Relaxed surfaces of Cu2BeGeTe4 (I-4)

Miller indices refer to the conventional cell with roughly a = 6.0 Å, c = 11.8 Å. A slab's termination, or an adsorbate's site, needn't be the most stable one. Unless it was free, the lattice is the bulk crystal's, which may come from another functional.

A (102) slab (6 Be, 12 Cu, 6 Ge and 24 Te atoms), relaxed in r2SCAN+rVV10 with the first 16 atoms held:
48
Lattice="5.8506 0 0 0 16.3393 0 0 0 24.6704" pbc="T T F"
Te 4.464 3.898 11.213
Cu 2.925 1.885 11.302
Ge 2.925 5.97 11.302
Te 4.347 8.125 11.309
Be 2.925 10.055 11.302
Te 4.312 12.009 11.271
Cu 2.925 14.139 11.302
Te 4.429 16.186 11.415
Te 1.387 1.744 13.312
Cu 0 3.875 13.344
Cu 0 7.96 13.344
Te 1.538 9.973 13.255
Ge 0 12.044 13.344
Be 0 16.129 13.344
Te 1.422 14.2 13.351
Te 1.504 5.922 13.457
Te 4.603 8.153 6.92
Te 4.604 4.028 7.021
Ge 2.778 10.066 6.951
Te 4.453 12.165 7.005
Te 4.471 16.113 7.048
Cu 3.4 1.964 7.658
Cu 3.4 6.125 7.697
Be 3.345 14.11 7.699
Be 5.737 3.977 9.096
Te 1.478 2.086 9.221
Te 1.377 5.965 9.157
Cu 5.76 8.079 9.179
Cu 5.784 12.044 9.178
Te 1.516 14.043 9.2
Ge 0.054 16.234 9.217
Te 1.507 10.06 9.318
Te 4.446 15.998 15.348
Te 4.401 4.002 15.432
Te 4.373 7.909 15.371
Cu 2.897 9.954 15.433
Ge 2.92 1.812 15.485
Be 2.926 5.973 15.456
Te 4.372 12.047 15.517
Cu 2.748 14.072 15.569
Cu 0.524 15.989 16.941
Cu 0.469 3.842 17.006
Be 0.44 12.012 16.981
Te 1.685 5.966 17.523
Te 1.537 10.002 17.589
Te 1.656 1.751 17.715
Ge 5.712 7.923 17.706
Te 1.552 13.886 17.795

A (102) slab (9 Be, 18 Cu, 9 Ge and 36 Te atoms), relaxed in r2SCAN+rVV10 with the first 24 atoms held:
72
Lattice="5.8506 0 0 0 16.3393 0 0 0 30.7956" pbc="T T F"
Te 1.387 1.744 13.312
Cu 0 3.875 13.344
Cu 0 7.96 13.344
Te 1.538 9.973 13.255
Ge 0 12.044 13.344
Be 0 16.129 13.344
Te 1.422 14.2 13.351
Te 1.504 5.922 13.457
Te 4.464 16.047 15.297
Ge 2.925 1.78 15.386
Te 4.347 3.935 15.393
Be 2.925 5.865 15.386
Te 4.312 7.819 15.354
Cu 2.925 9.95 15.386
Cu 2.925 14.034 15.386
Te 4.429 11.996 15.499
Te 1.538 5.783 17.339
Cu 0 3.77 17.427
Ge 0 7.855 17.427
Te 1.422 10.01 17.435
Be 0 11.939 17.427
Te 1.387 13.894 17.396
Cu 0 16.024 17.427
Te 1.504 1.732 17.54
Te 4.625 8.122 6.821
Ge 2.771 10.035 6.873
Te 4.618 4.013 6.978
Te 4.45 12.144 6.968
Te 4.472 16.101 7.001
Cu 3.406 1.954 7.626
Cu 3.418 6.119 7.661
Be 3.349 14.094 7.658
Be 5.739 3.952 9.058
Te 1.379 5.945 9.094
Cu 5.747 8.062 9.088
Cu 5.807 12.023 9.125
Te 1.482 2.069 9.189
Te 1.524 14.032 9.171
Ge 0.056 16.216 9.169
Te 1.518 10.031 9.262
Te 4.503 3.869 11.194
Ge 2.913 5.948 11.234
Be 2.918 10.03 11.246
Te 4.318 12.011 11.203
Cu 2.918 1.882 11.271
Te 4.403 8.1 11.256
Cu 2.916 14.122 11.29
Te 4.416 16.169 11.356
Cu 2.957 9.873 19.446
Be 2.939 1.686 19.533
Te 4.345 3.673 19.472
Cu 2.907 5.766 19.501
Te 4.491 11.875 19.476
Ge 2.905 13.962 19.533
Te 4.423 16.099 19.536
Te 4.407 7.815 19.619
Te 1.54 1.57 21.527
Te 1.48 9.809 21.506
Te 1.479 5.915 21.589
Be 0.004 7.89 21.603
Cu 0.006 11.855 21.64
Ge 0.008 3.725 21.654
Te 1.464 13.957 21.726
Cu 5.697 15.983 21.779
Cu 3.476 1.55 23.113
Cu 3.408 5.758 23.155
Be 3.399 13.914 23.172
Te 4.63 7.876 23.68
Te 4.484 11.9 23.787
Te 4.588 3.666 23.878
Ge 2.798 9.821 23.853
Te 4.492 15.794 23.997
